Relaxed structures from a DFT study of these cases:
- an O vacancy with added H near the interface of amorphous Al2O3 on amorphous InGa3Zn2O8
- an O vacancy near the interface of amorphous Al2O3 on amorphous InGa3Zn2O8

They can include metastable forms and reference structures, such as a clean host or a free molecule. Learned potentials proposed many of the starting structures, and made any amorphous part.

A periodic cell (Al52Ga30HIn10O157Zn20, net moment 1 μB), relaxed in r2SCAN:
270
Lattice="11 0 0 0 11 0 0 0 25.3497" pbc="T T T"
Ga 8.344 3.911 0.225
O 7.859 9.376 0.19
O 0.266 9.896 0.269
In 2.488 3.9 0.448
O 5.568 7.191 0.641
Zn 7.563 0.328 0.718
Zn 3.576 0.669 0.691
Ga 9.57 9.085 0.918
Ga 5.521 5.236 0.954
Ga 3.436 7.35 0.99
O 3.666 5.473 1.134
O 8.937 5.481 1.107
O 5.774 3.198 1.199
In 10.98 6.187 1.25
O 1.51 7.724 1.172
O 8.967 2.832 1.597
O 2.976 2.28 1.674
Zn 10.911 2.848 1.713
O 3.279 10.072 1.705
O 0.337 0.967 1.767
Zn 1.42 9.704 1.902
O 8.971 10.552 2.112
O 6.262 0.358 2.176
O 0.795 4.449 2.297
O 9.856 7.795 2.311
Ga 6.03 2.103 2.617
Zn 8.281 6.406 2.731
O 5.998 5.529 2.777
O 3.931 7.807 2.77
O 7.239 8.013 3.036
Ga 10.26 0.363 3.18
Zn 8.707 3.674 3.28
Ga 5.619 7.3 3.356
Ga 3.842 9.848 3.432
Ga 2.821 2.011 3.462
In 7.283 10.021 3.472
O 0.367 9.822 3.598
O 0.935 6.713 3.823
O 7.274 2.474 3.928
O 4.641 2.552 3.859
Zn 4.778 4.592 3.907
Ga 10.691 8.062 3.957
O 2.857 0.331 4.108
Ga 1.261 4.809 4.059
O 10.001 1.902 4.245
O 8.725 5.266 4.273
Zn 2.774 7.134 4.305
O 5.413 9.74 4.373
O 1.746 2.951 4.572
O 3.099 5.221 4.655
O 8.704 10.705 4.886
O 2.952 8.901 5.029
Zn 1.6 10.332 5.123
Ga 8.313 1.546 5.197
O 5.184 7.214 5.176
Ga 5.493 2.466 5.558
O 5.909 4.28 5.61
O 10.044 8.011 5.646
Zn 10.716 2.919 5.848
O 0.518 4.721 5.805
Ga 4.622 8.848 5.969
O 6.654 1.136 6.068
In 7.83 5.017 6.187
Zn 4.821 5.859 6.435
O 8.754 2.896 6.482
In 2.45 3.896 6.521
Zn 10.763 6.341 6.6
O 4.048 2.45 6.723
In 9.154 9.608 6.694
O 0.571 10.299 6.703
O 4.554 10.451 6.974
O 7.118 9.18 7.198
O 0.973 2.484 7.42
Ga 6.332 10.828 7.371
O 9.194 5.771 7.487
O 1.334 7.058 7.511
Zn 1.54 0.621 7.717
O 6.341 6.006 7.67
O 3.644 5.108 7.759
O 4.239 8.048 7.778
Ga 0.863 8.757 7.8
O 8.866 0.291 8.068
Ga 4.45 1.939 8.436
In 8.06 2.259 8.474
O 10.129 8.914 8.532
O 6.142 1.196 8.675
Zn 2.903 6.721 8.719
Ga 3.885 9.793 8.654
In 6.211 7.844 8.764
O 3.159 0.742 8.871
O 2.066 9.508 8.92
Ga 5.489 4.848 8.977
Ga 0.409 2.754 9.191
O 7.164 4.021 9.176
Zn 8.793 5.173 9.251
O 9.697 3.267 9.519
O 5.506 9.725 9.62
O 0.28 0.894 9.702
O 4.534 3.307 9.661
O 1.637 3.975 9.846
Ga 9.62 10.942 9.771
O 4.873 6.327 9.976
O 7.787 7.358 10.02
Ga 9.515 7.945 9.969
Zn 1.922 0.027 10.328
O 10.057 6.258 10.425
Zn 6.34 0.265 10.527
O 8.24 1.039 10.559
O 2.137 6.94 10.677
Ga 3.123 3.385 10.82
O 9.798 9.509 11.045
In 0.754 5.417 11.198
O 2.998 9.82 11.335
O 2.543 1.762 11.503
In 9.187 2.65 11.601
Zn 7.854 6.326 11.747
Ga 4.434 6.412 11.768
Ga 2.188 8.325 11.929
O 5.399 0.988 12.088
O 0.012 3.562 12.076
O 3.586 4.69 12.064
O 8.215 4.462 12.173
Zn 3.722 0.178 12.491
O 6.09 6.914 12.457
O 10.396 1.016 12.688
Ga 1.162 1.55 12.731
Ga 9.845 9.174 12.899
O 3.507 7.514 13.005
O 8.522 7.873 13.041
O 0.627 8.399 13.074
O 0.666 5.681 13.325
Ga 6.276 1.786 13.444
O 2.034 0.072 13.518
Ga 6.758 8.245 13.586
O 8.122 2.021 13.702
O 6.066 3.598 13.722
Al 0.17 4.082 13.835
Zn 4.205 4.125 13.759
Al 7.858 4.097 13.854
O 6.605 10.049 13.889
O 1.348 2.768 14.043
Al 0.719 7.095 14.315
Ga 9.656 1.026 14.405
O 9.619 10.129 14.543
O 9.555 4.013 14.6
O 7.509 5.608 14.82
Al 3.772 7.514 14.825
O 4.228 5.703 15.009
O 5.79 7.623 15.141
Al 2.076 10.473 15.148
O 5.56 1.366 15.187
O 3.435 9.301 15.16
O 2.121 6.828 15.301
O 10.349 7.298 15.383
Al 6.375 10.816 15.407
O 3.328 3.427 15.506
Al 5.889 5.804 15.652
Al 1.56 2.522 15.805
Al 2.564 5.138 15.844
Al 8.781 6.507 15.764
O 10.54 1.873 15.858
O 0.86 4.284 15.874
Al 9.988 9.006 16.007
O 0.722 9.659 16.024
H 7.884 0.29 16.122
O 2.348 0.956 16.058
O 8.29 8.24 16.135
Al 4.816 2.707 16.205
Al 9.851 3.544 16.368
O 5.836 4.139 16.511
O 5.752 9.776 16.622
Al 6.63 8.202 16.806
Al 4.093 9.313 16.837
O 8.111 2.818 16.921
O 9.031 5.151 16.932
O 4.116 7.601 17.067
O 6.757 6.367 17.203
Al 7.369 4.403 17.369
Al 7.958 1.224 17.593
O 2.66 5.272 17.6
O 4.373 1.948 17.696
O 2.923 10.197 17.668
O 1.616 2.564 17.765
Al 1.196 9.617 17.767
Al 2.75 1.022 17.925
O 10.258 9.115 18.078
O 10.372 3.442 18.175
Al 2.916 6.939 18.158
O 1.466 7.943 18.225
Al 1.286 4.323 18.336
O 6.567 0.585 18.396
O 9.434 0.798 18.431
Al 0.001 1.797 18.523
O 6.941 8.509 18.536
O 0.951 0.21 18.57
O 0.205 5.707 18.563
Al 9.552 5.034 18.95
Al 7.335 6.802 18.974
Al 10.836 7.409 18.953
O 7.594 4.747 19.092
O 9.085 6.842 19.081
Al 5.181 1.519 19.253
Al 9.55 10.249 19.337
O 4.715 9.328 19.576
Al 6.429 9.959 19.553
O 3.426 0.924 19.691
O 3.519 6.764 19.785
O 1.95 4.235 20.073
O 6.026 6.404 20.108
O 0.534 1.898 20.237
O 6.048 2.86 20.151
O 8.077 10.188 20.242
Al 1.075 0.153 20.468
Al 6.206 4.654 20.542
Al 4.946 7.809 20.584
O 2.156 9.722 20.58
O 5.724 0.415 20.663
O 9.876 4.684 20.67
O 0.268 7.465 20.672
Al 3.835 10.438 20.688
Al 3.014 5.468 20.843
O 10.539 10.307 20.759
Al 1.372 3.016 21.251
O 4.438 4.555 21.379
O 6.357 8.72 21.361
Al 6.65 1.754 21.514
Al 1.798 8.145 21.534
Al 0.128 5.804 21.556
O 8.33 2.342 21.949
O 1.886 6.246 21.947
O 3.68 8.227 21.858
Al 7.719 9.624 21.892
O 7.263 4.861 22.025
Al 8.942 4.192 22.13
O 1.082 0.415 22.261
O 2.75 2.44 22.258
O 0.491 3.977 22.401
O 3.962 10.916 22.497
Al 10.709 10.188 22.591
Al 4.197 3.37 22.675
O 9.18 9.058 22.712
O 7.176 0.141 22.828
O 9.844 6.012 22.771
O 5.687 2.434 22.853
O 0.894 8.832 23.028
Al 2.545 0.82 23.058
O 5.08 6.406 23.308
Al 6.64 5.762 23.429
Al 8.556 1.438 23.484
Al 9.319 7.468 23.545
Al 4.274 7.91 23.466
Al 5.44 10.829 23.518
O 10.022 0.49 23.872
O 9.304 3.697 23.922
O 7.634 7.126 23.994
O 5.492 9.137 24.047
Al 0.072 3.955 24.081
O 4.085 3.488 24.429
O 2.956 8.028 24.618
O 2.133 0.547 24.707
Al 5.736 2.591 24.782
O 6.677 4.593 24.814
Al 1.122 8.394 24.78
O 5.148 0.859 24.909
O 7.558 1.923 24.873
O 0.947 5.169 24.987
O 10.334 7.703 24.977
Al 6.648 8.207 25.04
O 0.547 2.592 25.093
Al 0.431 0.75 25.252

A periodic cell (Al52Ga30HIn10O157Zn20, charge +1), relaxed in r2SCAN:
270
Lattice="11 0 0 0 11 0 0 0 25.3497" pbc="T T T"
O 7.838 9.358 0.212
Ga 8.309 3.899 0.278
O 0.259 9.895 0.286
In 2.492 3.893 0.444
Zn 7.484 0.29 0.651
Zn 3.58 0.666 0.692
O 5.572 7.188 0.683
Ga 9.56 9.085 0.927
Ga 5.517 5.236 0.956
Ga 3.424 7.342 0.999
O 8.928 5.473 1.119
O 5.792 3.196 1.205
O 3.662 5.465 1.152
In 10.969 6.189 1.248
O 1.5 7.72 1.188
O 8.977 2.83 1.633
O 2.982 2.281 1.684
Zn 10.922 2.86 1.722
O 3.272 10.083 1.726
O 0.344 0.979 1.776
Zn 1.42 9.687 1.907
O 8.964 10.543 2.126
O 6.259 0.353 2.18
O 0.779 4.466 2.321
O 9.85 7.785 2.323
Ga 6.033 2.096 2.62
Zn 8.277 6.396 2.75
O 5.997 5.52 2.788
O 3.92 7.808 2.78
O 7.243 7.999 3.081
Ga 10.26 0.363 3.165
Zn 8.698 3.666 3.309
Ga 5.61 7.294 3.348
Ga 3.84 9.857 3.447
Ga 2.82 2.009 3.468
In 7.281 10.015 3.461
O 0.36 9.822 3.604
O 4.643 2.551 3.865
Zn 4.77 4.587 3.905
O 0.935 6.719 3.871
O 7.264 2.456 3.954
Ga 10.685 8.064 3.965
O 2.857 0.338 4.134
Ga 1.258 4.816 4.075
O 10 1.869 4.271
O 8.72 5.254 4.298
Zn 2.779 7.137 4.321
O 5.412 9.752 4.386
O 1.744 2.95 4.58
O 3.1 5.214 4.673
O 8.667 10.686 4.919
O 2.945 8.908 5.043
Zn 1.588 10.335 5.125
Ga 8.313 1.527 5.216
O 5.163 7.219 5.176
Ga 5.506 2.467 5.555
O 5.91 4.282 5.62
O 10.035 8.008 5.653
O 0.521 4.708 5.826
Zn 10.722 2.907 5.852
Ga 4.615 8.853 5.973
O 6.661 1.153 6.117
In 7.82 5.009 6.209
Zn 4.808 5.862 6.431
O 8.766 2.881 6.496
In 2.454 3.88 6.521
Zn 10.756 6.335 6.598
O 4.063 2.455 6.728
In 9.141 9.596 6.704
O 0.547 10.298 6.696
O 4.547 10.451 6.984
O 7.11 9.18 7.222
O 0.98 2.467 7.433
Ga 6.32 10.822 7.389
O 9.189 5.764 7.494
O 1.333 7.056 7.5
Zn 1.524 0.592 7.743
O 6.322 6.016 7.672
O 3.636 5.104 7.759
O 4.223 8.052 7.795
Ga 0.854 8.75 7.783
O 8.873 0.28 8.087
Ga 4.453 1.94 8.441
In 8.057 2.242 8.476
O 10.124 8.887 8.516
O 6.139 1.19 8.697
Zn 2.888 6.713 8.723
Ga 3.873 9.796 8.662
In 6.191 7.843 8.778
O 3.161 0.751 8.877
O 2.041 9.549 8.888
Ga 5.473 4.848 8.969
O 7.153 4.013 9.123
Ga 0.405 2.751 9.197
Zn 8.786 5.157 9.256
O 9.689 3.253 9.522
O 5.498 9.729 9.623
O 0.278 0.893 9.705
O 4.526 3.311 9.661
O 1.629 3.972 9.849
Ga 9.618 10.949 9.791
O 4.862 6.318 9.984
O 7.776 7.364 10.017
Ga 9.505 7.939 9.958
Zn 1.931 0.046 10.341
O 10.038 6.251 10.42
Zn 6.328 0.265 10.541
O 8.237 1.04 10.565
O 2.093 6.943 10.652
Ga 3.115 3.382 10.824
O 9.794 9.506 11.03
In 0.734 5.411 11.206
O 2.995 9.804 11.313
O 2.536 1.754 11.495
In 9.191 2.642 11.622
Zn 7.863 6.334 11.752
Ga 4.451 6.396 11.784
Ga 2.183 8.31 11.92
O 5.388 0.979 12.092
O 0.006 3.562 12.082
O 3.585 4.682 12.065
O 8.204 4.458 12.15
Zn 3.728 0.141 12.502
O 6.098 6.914 12.456
O 10.402 0.999 12.675
Ga 1.168 1.531 12.739
Ga 9.847 9.173 12.893
O 3.505 7.507 12.991
O 8.518 7.882 13.019
O 0.621 8.393 13.055
O 0.653 5.683 13.316
Ga 6.272 1.776 13.449
O 2.04 0.05 13.512
Ga 6.76 8.245 13.596
O 8.123 2.003 13.665
O 6.066 3.592 13.701
Zn 4.202 4.112 13.766
Al 7.849 4.109 13.839
Al 0.178 4.082 13.859
O 6.596 10.05 13.887
O 1.36 2.757 14.03
Al 0.708 7.095 14.31
Ga 9.651 1.016 14.395
O 9.616 10.122 14.53
O 9.54 4.001 14.585
O 7.503 5.616 14.803
Al 3.768 7.513 14.826
O 4.223 5.702 14.996
O 5.783 7.621 15.137
O 5.556 1.363 15.185
O 3.438 9.3 15.156
Al 2.078 10.467 15.155
O 2.115 6.83 15.287
O 10.337 7.298 15.374
Al 6.369 10.81 15.413
O 3.328 3.424 15.503
Al 5.883 5.803 15.647
O 10.531 1.869 15.837
Al 1.562 2.524 15.798
O 0.855 4.288 15.82
Al 2.557 5.14 15.834
Al 8.77 6.505 15.768
Al 9.981 9.004 16.009
O 0.715 9.655 16.018
H 7.881 0.287 16.114
O 2.346 0.957 16.051
O 8.28 8.243 16.125
Al 4.809 2.702 16.212
Al 9.824 3.527 16.358
O 5.832 4.136 16.497
O 5.746 9.767 16.624
Al 6.626 8.197 16.809
Al 4.087 9.305 16.844
O 8.099 2.808 16.91
O 9.022 5.14 16.921
O 4.1 7.589 17.056
O 6.756 6.36 17.195
Al 7.359 4.395 17.367
Al 7.948 1.219 17.598
O 2.643 5.267 17.589
O 4.367 1.949 17.704
O 2.911 10.196 17.657
O 1.605 2.57 17.752
Al 1.184 9.615 17.766
Al 2.74 1.022 17.926
O 10.246 9.115 18.075
O 10.361 3.437 18.163
Al 2.902 6.932 18.156
O 1.455 7.943 18.229
O 6.557 0.58 18.392
O 9.427 0.795 18.429
Al 1.286 4.319 18.352
Al 10.991 1.794 18.523
O 6.931 8.496 18.537
O 0.945 0.21 18.566
O 0.202 5.703 18.559
Al 9.546 5.03 18.933
Al 7.323 6.789 18.979
Al 10.826 7.405 18.956
O 7.59 4.731 19.089
O 9.076 6.835 19.066
Al 5.178 1.52 19.265
Al 9.534 10.247 19.341
O 4.696 9.308 19.565
Al 6.412 9.946 19.55
O 3.399 0.929 19.691
O 3.506 6.751 19.78
O 1.948 4.228 20.08
O 6.012 6.379 20.105
O 0.526 1.898 20.233
O 6.057 2.828 20.191
O 8.059 10.19 20.244
Al 1.073 0.149 20.465
Al 6.2 4.626 20.549
O 5.68 0.387 20.645
Al 4.935 7.795 20.574
O 2.155 9.72 20.59
O 9.876 4.701 20.659
O 0.248 7.462 20.682
Al 3.84 10.446 20.679
O 10.532 10.305 20.759
Al 3.008 5.464 20.852
Al 1.371 3.004 21.253
O 4.432 4.553 21.392
O 6.35 8.693 21.351
Al 1.787 8.146 21.538
Al 6.662 1.677 21.573
Al 0.118 5.803 21.557
O 3.67 8.191 21.862
Al 7.687 9.635 21.901
O 8.343 2.357 21.954
O 7.262 4.866 22.031
O 1.869 6.236 21.953
Al 8.939 4.206 22.1
O 1.065 0.422 22.262
O 2.744 2.439 22.272
O 0.469 3.958 22.4
O 3.943 10.902 22.504
Al 10.69 10.201 22.592
Al 4.198 3.362 22.682
O 9.162 9.071 22.728
O 7.081 0.126 22.783
O 9.833 5.97 22.805
O 5.688 2.437 22.873
O 0.877 8.836 23.035
Al 2.533 0.812 23.057
Al 6.633 5.758 23.432
O 5.063 6.382 23.369
Al 9.311 7.466 23.543
Al 4.255 7.89 23.471
Al 5.421 10.803 23.517
Al 8.738 1.715 23.573
O 10.049 0.545 23.909
O 9.313 3.59 23.935
O 7.627 7.122 23.995
Al 0.086 3.96 24.083
O 5.467 9.114 24.063
O 4.085 3.474 24.443
O 2.94 8.018 24.631
O 2.138 0.543 24.713
Al 5.736 2.575 24.778
O 6.688 4.598 24.826
Al 1.11 8.396 24.783
O 5.171 0.833 24.93
O 7.561 1.939 24.892
O 0.944 5.176 24.994
O 10.322 7.701 24.983
Al 6.631 8.19 25.043
O 0.574 2.607 25.112
Al 0.442 0.752 25.264

A periodic cell (Al52Ga30HIn10O157Zn20, charge +1), relaxed in r2SCAN:
270
Lattice="11 0 0 0 11 0 0 0 25.3497" pbc="T T T"
O 7.867 9.373 0.197
Ga 8.328 3.93 0.276
O 0.283 9.913 0.28
In 2.512 3.902 0.435
O 5.581 7.193 0.626
Zn 7.536 0.314 0.656
Zn 3.601 0.675 0.691
Ga 5.533 5.244 0.95
Ga 9.584 9.096 0.923
Ga 3.454 7.356 0.978
O 3.679 5.478 1.128
O 8.953 5.501 1.101
O 5.816 3.207 1.194
In 0.001 6.206 1.25
O 1.531 7.739 1.168
O 8.987 2.85 1.624
O 3.002 2.29 1.675
Zn 10.931 2.876 1.714
O 3.291 10.088 1.716
O 0.356 0.997 1.775
Zn 1.437 9.698 1.909
O 8.986 10.557 2.118
O 6.278 0.353 2.158
O 0.804 4.472 2.306
O 9.873 7.797 2.318
Ga 6.045 2.095 2.609
O 6.007 5.53 2.776
Zn 8.301 6.392 2.753
O 3.949 7.813 2.76
O 7.26 8.003 3.051
Ga 10.278 0.374 3.17
Zn 8.711 3.642 3.328
Ga 5.632 7.301 3.356
Ga 3.854 9.855 3.441
Ga 2.83 2.006 3.459
In 7.295 10.019 3.45
O 0.376 9.83 3.604
O 0.952 6.721 3.841
O 7.277 2.43 3.946
O 4.655 2.538 3.853
Zn 4.792 4.577 3.898
Ga 10.706 8.068 3.966
O 2.862 0.332 4.121
Ga 1.278 4.814 4.066
O 9.998 1.875 4.278
O 8.711 5.243 4.299
Zn 2.8 7.135 4.294
O 5.429 9.744 4.374
O 1.756 2.95 4.569
O 3.116 5.216 4.653
O 8.68 10.672 4.916
O 2.965 8.902 5.028
Zn 1.61 10.327 5.137
Ga 8.308 1.508 5.229
O 5.181 7.214 5.171
Ga 5.496 2.438 5.557
O 5.906 4.253 5.608
O 10.056 7.996 5.654
O 0.526 4.709 5.809
Zn 10.69 2.928 5.874
Ga 4.636 8.849 5.973
O 6.653 1.126 6.117
In 7.805 4.997 6.219
Zn 4.8 5.846 6.41
O 8.751 2.865 6.506
In 2.443 3.858 6.518
Zn 10.762 6.319 6.617
O 4.044 2.425 6.717
In 9.123 9.564 6.701
O 0.561 10.281 6.705
O 4.554 10.443 6.987
O 7.093 9.143 7.209
O 0.95 2.475 7.445
Ga 6.331 10.802 7.419
O 9.195 5.732 7.493
O 1.326 7.036 7.543
O 6.314 5.994 7.647
Zn 1.492 0.604 7.745
O 3.632 5.081 7.735
O 4.226 8.041 7.776
Ga 0.843 8.737 7.802
O 8.809 0.248 8.081
Ga 4.427 1.914 8.435
In 8.036 2.232 8.501
O 10.102 8.876 8.52
O 6.117 1.182 8.703
Zn 2.921 6.702 8.715
Ga 3.865 9.777 8.66
In 6.185 7.804 8.781
O 3.131 0.724 8.87
O 2.041 9.491 8.923
Ga 5.453 4.821 8.957
O 7.136 4.009 9.117
Ga 0.371 2.747 9.222
Zn 8.793 5.151 9.27
O 9.655 3.235 9.545
O 5.507 9.712 9.607
O 0.236 0.865 9.685
O 4.489 3.286 9.652
Ga 9.575 10.922 9.783
O 1.616 3.954 9.854
O 4.843 6.298 9.943
O 7.785 7.246 9.996
Ga 9.495 7.903 9.966
Zn 1.884 0.015 10.333
O 10.129 6.247 10.375
Zn 6.29 0.267 10.562
O 8.214 1.017 10.571
Ga 3.09 3.329 10.836
O 2.276 6.901 10.757
O 9.744 9.479 11.026
In 0.788 5.411 11.226
O 2.996 9.817 11.312
O 2.439 1.724 11.495
In 9.151 2.605 11.678
Zn 7.73 6.239 11.748
Ga 4.265 6.408 11.729
Ga 2.206 8.35 11.991
O 5.346 1.051 12.064
O 10.939 3.606 12.076
O 3.539 4.644 12.064
O 8.09 4.388 12.186
O 5.972 6.833 12.406
Zn 3.675 0.209 12.458
O 10.31 1.042 12.794
Ga 1.091 1.497 12.797
Ga 9.795 9.109 12.882
O 8.413 7.856 12.975
O 0.588 8.353 13.012
O 3.471 7.518 13.087
O 0.751 5.66 13.339
O 1.999 0.038 13.521
Ga 6.227 1.647 13.543
Ga 6.631 8.198 13.48
O 8.054 1.992 13.731
O 6.231 9.96 13.744
Al 0.15 4.084 13.839
Zn 4.195 4.153 13.766
O 5.997 3.482 13.876
Al 7.786 4.025 13.89
O 1.35 2.786 14.014
Al 0.756 7.096 14.3
O 9.628 10.043 14.496
Ga 9.512 0.958 14.564
O 9.52 4.021 14.59
O 7.467 5.58 14.812
Al 3.794 7.601 14.96
O 3.63 9.495 14.966
O 5.25 1.183 15.099
O 4.204 5.738 15.052
O 5.787 7.632 15.142
Al 5.209 10.374 15.088
Al 2.135 10.487 15.181
O 10.351 7.268 15.315
O 2.118 6.912 15.362
O 3.294 3.455 15.5
Al 5.869 5.792 15.677
Al 8.787 6.472 15.704
Al 1.525 2.548 15.785
O 0.832 4.319 15.838
Al 2.548 5.16 15.825
O 10.582 1.913 15.875
H 8.3 0.397 16.012
O 2.337 0.999 16.038
Al 10.004 8.974 15.966
O 0.764 9.619 15.98
Al 4.784 2.677 16.133
O 8.333 8.198 16.116
Al 9.847 3.561 16.362
O 5.816 4.112 16.527
Al 6.688 8.258 16.725
O 5.684 9.763 16.658
O 8.13 2.829 16.908
O 9.017 5.167 16.93
O 4.019 7.67 17.078
O 6.717 6.388 17.2
Al 7.358 4.378 17.363
Al 8.022 1.171 17.47
O 2.926 10.218 17.547
O 2.628 5.259 17.585
O 4.402 1.938 17.661
Al 4.327 9.273 17.681
Al 1.202 9.63 17.726
O 1.621 2.587 17.756
Al 2.758 1.055 17.887
Al 2.834 6.908 18.133
O 10.261 9.14 18.051
O 10.399 3.487 18.175
Al 1.249 4.333 18.329
O 1.459 7.988 18.277
O 6.642 0.57 18.376
O 9.461 0.846 18.449
O 0.974 0.216 18.547
Al 0.014 1.817 18.497
O 0.204 5.759 18.55
O 6.916 8.529 18.496
Al 9.55 5.071 18.921
Al 7.318 6.809 18.929
Al 10.812 7.451 18.964
O 7.592 4.749 19.083
O 9.065 6.872 19.08
Al 5.243 1.53 19.2
Al 9.597 10.299 19.32
O 4.697 9.335 19.441
Al 6.518 9.987 19.549
O 3.443 0.933 19.648
O 3.528 6.779 19.748
O 1.937 4.267 20.067
O 6.04 6.401 20.103
O 0.561 1.91 20.216
O 6.091 2.821 20.177
O 8.136 10.211 20.25
Al 1.115 0.172 20.444
Al 6.237 4.631 20.522
O 5.687 0.37 20.602
O 9.896 4.731 20.647
Al 4.96 7.776 20.568
O 2.218 9.754 20.579
O 0.259 7.49 20.689
O 10.591 10.304 20.744
Al 3.886 10.511 20.698
Al 3.028 5.478 20.819
Al 1.385 3.029 21.235
O 6.345 8.787 21.23
O 4.454 4.559 21.35
Al 0.147 5.824 21.544
Al 1.808 8.177 21.518
Al 6.69 1.686 21.558
O 3.722 8.252 21.824
O 8.371 2.371 21.949
O 1.911 6.274 21.93
Al 7.714 9.653 21.888
O 7.286 4.874 22.015
Al 8.966 4.225 22.085
O 1.096 0.443 22.248
O 2.763 2.465 22.251
O 0.491 3.983 22.39
O 3.971 10.948 22.505
Al 10.721 10.224 22.576
O 7.083 0.135 22.748
Al 4.223 3.38 22.657
O 9.182 9.087 22.715
O 9.865 5.986 22.801
O 5.708 2.445 22.854
O 0.908 8.862 23.023
Al 2.55 0.85 23.055
O 5.097 6.416 23.274
Al 6.656 5.771 23.412
Al 4.282 7.913 23.447
Al 9.34 7.482 23.533
Al 5.446 10.832 23.519
Al 8.783 1.757 23.573
O 10.077 0.565 23.897
O 9.335 3.613 23.928
O 7.648 7.143 23.963
O 5.508 9.13 24.021
Al 0.109 3.988 24.076
O 4.109 3.495 24.421
O 2.969 8.036 24.604
O 2.158 0.568 24.709
Al 5.758 2.591 24.766
O 6.704 4.617 24.81
Al 1.136 8.416 24.772
O 5.186 0.855 24.925
O 7.584 1.949 24.874
O 0.971 5.199 24.987
O 10.348 7.722 24.972
Al 6.661 8.209 25.025
O 0.59 2.628 25.102
Al 0.463 0.769 25.263
